Relaxed point defects in LaAu2Zn4 (P42/mnm)

Each is one defect in a periodic cell, named by the atoms that it adds and removes. Nearby atoms may have rearranged, and its site needn't be the most stable one. Unless it was free, the lattice is the bulk crystal's, which may come from another functional.

One Zn vacancy (Au16La8Zn31), relaxed in r2SCAN:
55
Lattice="-7.7855 -7.7855 0 0 7.7855 8.5786 -15.5711 15.5711 17.1571" pbc="T T T"
Zn -2.673 -0.623 2.142
Au -1.588 1.738 2.104
Zn -7.03 -4.958 2.255
Zn -3.154 1.163 4.248
Au -10.03 -2.211 4.31
Zn -1.191 3.194 4.347
Zn -7.03 2.828 6.324
Zn -10.459 -0.623 6.436
La -3.897 3.945 6.439
Au -9.373 1.738 6.474
Zn -10.933 1.083 8.579
Au -13.337 2.162 8.579
Au -5.757 2.456 8.579
Zn -8.486 3.279 8.579
Au -9.982 5.432 8.579
Au -2.253 5.618 8.579
Zn -4.675 6.615 8.579
La -7.858 7.678 8.579
Zn -14.936 2.665 10.691
La -11.69 3.84 10.71
Au -6.203 6.034 10.717
Zn -10.602 7.031 10.689
Zn -5.093 8.39 10.69
Au -9.532 9.402 10.689
Zn -8.548 4.971 10.769
Zn -14.407 4.555 12.814
La -7.794 7.776 12.843
Au -5.531 9.962 12.824
Zn -8.977 10.979 12.81
Zn -12.373 6.669 12.909
La -15.58 7.776 12.893
Zn -10.939 8.948 12.909
Au -13.316 9.962 12.912
Au -13.988 6.034 15.018
Zn -18.387 7.031 15.047
Zn -12.878 8.39 15.046
Au -17.318 9.402 15.046
Zn -14.936 10.45 15.045
La -11.69 11.625 15.026
Zn -8.548 12.757 14.967
La -23.29 7.802 17.157
Zn -18.94 9.082 17.157
Zn -16.765 11.008 17.157
Zn -14.36 12.348 17.157
Zn -12.312 14.378 17.157
Zn -12.805 16.36 19.249
La -19.468 11.731 19.297
Zn -16.217 12.87 19.276
Au -13.842 13.956 19.321
Au -17.816 13.36 21.425
Zn -20.159 14.455 21.405
Zn -22.193 12.341 21.5
Au -21.627 13.956 23.572
Zn -20.59 16.36 23.644
Zn -16.217 20.655 23.616
